Crystal record: Mn6ZnSiN2 (P4/mmm)

Mn6ZnSiN2 was built from Mn6ZnGeN2 (P4/mmm; itself a constructed crystal) by replacing Ge by Si.

Method
PBEsol: plane-wave DFT (VASP), gave the structure
HSE06: hybrid DFT (VASP), at the PBEsol geometry

Computing times, on virtual CPUs of a shared Intel Xeon server
Method | k-points | One run
PBEsol (VASP) | 9×9×5 | not given
r2SCAN (VASP) | 9×9×5 | not given
HSE06 (VASP) | 5×5×3 | not given
PBEsol+DMFT (w2dynamics) | 12×12×6 | 14 min on 8 CPUs
One run is the wall time to compute the 10-atom cell from scratch, at fixed geometry with those k-points, plus any analysis of its bands, orbitals and charges, which differs between methods. DMFT's k-points and times are for primitive cells, which can have fewer atoms, and one run covers its bands and all the iterations of its loop.

The formation energy's elemental references include antiferromagnetic fcc Mn. The anisotropy is the energy with the spins across an axis, as a mean over such directions, less that with them along it. Here that axis is the crystal's main axis of symmetry. It is the spin-orbit part alone, with no dipolar or shape energy, for a perfectly ordered crystal at 0 K, from the magnetic force theorem on a finer k-mesh than the one listed (in the first method, 18×18×9). In tests on 17 metals, PBEsol gave the measured sign for 16, but came within a factor of two for only 10. The spins were started parallel, and another order may lie lower.

Structure
{"space_group": "P4/mmm (No. 123)", "abc_angstrom": [3.694, 3.694, 7.513], "angles": [90, 90, 90], "sites": [["N", "2g", 0, 0, 0.2481], ["Mn", "1a", 0, 0, 0], ["Mn", "1b", 0, 0, 0.5], ["Mn", "4i", 0, 0.5, 0.2695], ["Zn", "1c", 0.5, 0.5, 0], ["Si", "1d", 0.5, 0.5, 0.5]]}

Properties
Property | Method and value
Formation energy (eV/atom) | PBEsol gives −0.428
Spin moment per atom (μB) | PBEsol gives 0.66, HSE06 gives 1.57
Volume per atom (Å³) | PBEsol gives 10.25
Magnetocrystalline anisotropy (positive for an easy axis), in meV/atom | PBEsol gives −0.050

It has no band gap in PBEsol, and the states at the Fermi level are mainly Mn d. r2SCAN in the program VASP disagrees on the spin moment per atom, giving 2.00 μB. Dynamical mean-field theory (PBEsol+DMFT in w2dynamics; U = 6.8 eV and J = 0.76 eV on Mn d; a static U of 6 eV on N p) describes the paramagnet at 600 K. Such results depend on U and J, and some true Mott insulators stay metals. The paramagnet is a metal whose carriers scatter off the localised d electrons of Mn, so no mass enhancement is given. It has unscreened d moments of up to 2.4 μB.

Stability
At 0 K, the machine-learned potential MACE-MPA-0 finds no imaginary vibration in a supercell of 40 atoms.